Relaxed structures from a DFT study of a free-standing (001) film of 6 cation layers cut from monoclinic (P21/c) ZrO2; with 2 H2O taken up on each face per 27 Å² cell

They can include metastable forms, forms that only their symmetry keeps from distorting, and reference structures, such as a clean host or a free molecule. Many lattices were held, and may come from another functional. Learned potentials proposed many of the starting structures, and made any amorphous part.

A film (8 H, 28 O and 12 Zr atoms), relaxed in r2SCAN+rVV10:
48
Lattice="5.1297 0 0 0 5.2336 0 0 0 31.5" pbc="T T F"
O 2.324 1.216 6.992
H 4.355 4 7.028
H 1.358 1.332 7.088
H 2.727 2.101 7.074
O 3.92 3.767 7.854
O 4.76 1.199 8.159
H 0.659 5.152 8.411
O 1.288 4.425 8.678
Zr 3.161 0.254 8.997
Zr 0.118 2.768 9.389
O 1.923 1.799 9.648
O 3.704 3.996 10.396
O 4.188 1.289 10.67
O 0.862 3.445 11.35
Zr 2.601 2.404 11.62
Zr 4.846 5.002 12.042
O 1.463 0.834 12.288
O 3.269 3.877 13.024
O 3.762 1.343 13.254
O 0.447 4.384 13.976
Zr 2.197 0.213 14.234
Zr 4.418 2.824 14.651
O 1.039 1.77 14.906
O 2.848 3.958 15.638
O 3.343 1.257 15.861
O 0.022 3.445 16.594
Zr 1.773 2.392 16.848
Zr 3.994 5.002 17.265
O 0.615 0.831 17.524
O 2.43 3.873 18.246
O 2.923 1.34 18.475
O 4.729 4.385 19.212
Zr 1.346 0.216 19.458
Zr 3.591 2.813 19.879
O 0.203 1.776 20.149
O 2.005 3.932 20.83
O 2.489 1.226 21.103
O 4.27 3.423 21.852
Zr 0.946 2.457 22.11
Zr 3.033 4.97 22.502
O 4.906 0.799 22.821
H 0.405 0.073 23.087
O 1.433 4.026 23.341
O 2.274 1.458 23.644
H 3.468 3.126 24.426
H 4.837 3.896 24.411
H 1.84 1.227 24.471
O 3.871 4.012 24.508

A film (8 H, 28 O and 12 Zr atoms), relaxed in r2SCAN+rVV10:
48
Lattice="5.1297 0 0 0 5.2336 0 0 0 31.6" pbc="T T F"
O 2.295 1.215 7.024
H 1.329 1.331 7.12
H 2.698 2.1 7.106
H 4.326 4.001 7.063
O 3.891 3.768 7.889
O 4.73 1.2 8.194
H 0.63 5.152 8.445
O 1.259 4.426 8.71
Zr 3.131 0.256 9.032
Zr 0.088 2.77 9.423
O 1.893 1.801 9.683
O 3.676 3.998 10.431
O 4.159 1.292 10.706
O 0.834 3.451 11.383
Zr 2.573 2.408 11.656
Zr 4.818 5.006 12.079
O 1.433 0.841 12.327
O 3.242 3.881 13.062
O 3.734 1.348 13.293
O 0.422 4.386 14.01
Zr 2.17 0.219 14.273
Zr 4.391 2.83 14.692
O 1.01 1.772 14.95
O 2.822 3.966 15.68
O 3.316 1.266 15.904
O 5.127 3.456 16.633
Zr 1.746 2.397 16.892
Zr 3.971 5.014 17.308
O 0.589 0.84 17.569
O 2.401 3.884 18.294
O 2.895 1.352 18.524
O 4.705 4.393 19.252
Zr 1.325 0.214 19.51
Zr 3.546 2.842 19.929
O 0.172 1.779 20.197
O 1.993 3.966 20.902
O 2.474 1.253 21.148
O 4.271 3.465 21.881
Zr 0.873 2.367 22.151
Zr 3.145 5.052 22.535
O 4.876 0.822 22.822
H 0.707 4.799 23.233
O 1.345 4.056 23.448
O 2.261 1.499 23.714
H 3.313 3.079 24.434
H 1.776 1.216 24.496
H 4.695 3.806 24.576
O 3.736 3.956 24.56

A film (8 H, 28 O and 12 Zr atoms), relaxed in r2SCAN+rVV10:
48
Lattice="5.1297 0 0 0 5.2336 0 0 0 32.3" pbc="T T F"
H 2.22 0.594 6.987
O 2.09 1.158 7.756
H 1.115 1.198 7.922
H 3.341 3.148 8.277
O 3.935 3.824 8.627
O 4.702 1.226 8.913
H 0.629 5.099 9.154
O 1.261 4.423 9.498
Zr 3.137 0.259 9.779
Zr 0.084 2.776 10.167
O 1.901 1.812 10.398
O 3.686 4.022 11.203
O 4.166 1.303 11.444
O 0.839 3.446 12.134
Zr 2.58 2.421 12.399
Zr 4.828 5.014 12.827
O 1.449 0.843 13.064
O 3.249 3.884 13.814
O 3.745 1.355 14.038
O 0.432 4.396 14.757
Zr 2.18 0.228 15.019
Zr 4.401 2.839 15.439
O 1.021 1.781 15.697
O 2.832 3.976 16.428
O 3.326 1.275 16.654
O 0.01 3.469 17.379
Zr 1.757 2.41 17.641
Zr 3.978 5.02 18.061
O 0.595 0.856 18.326
O 2.414 3.891 19.041
O 2.906 1.357 19.275
O 4.716 4.396 20.006
Zr 1.33 0.233 20.258
Zr 3.575 2.831 20.68
O 0.183 1.786 20.956
O 1.989 3.946 21.631
O 2.472 1.241 21.907
O 4.256 3.44 22.654
Zr 0.93 2.469 22.915
Zr 3.017 4.983 23.306
O 4.889 0.814 23.63
H 0.388 0.087 23.895
O 1.419 4.038 24.145
O 2.258 1.47 24.45
H 3.45 3.137 25.231
H 4.819 3.905 25.219
H 1.823 1.237 25.276
O 3.853 4.022 25.313
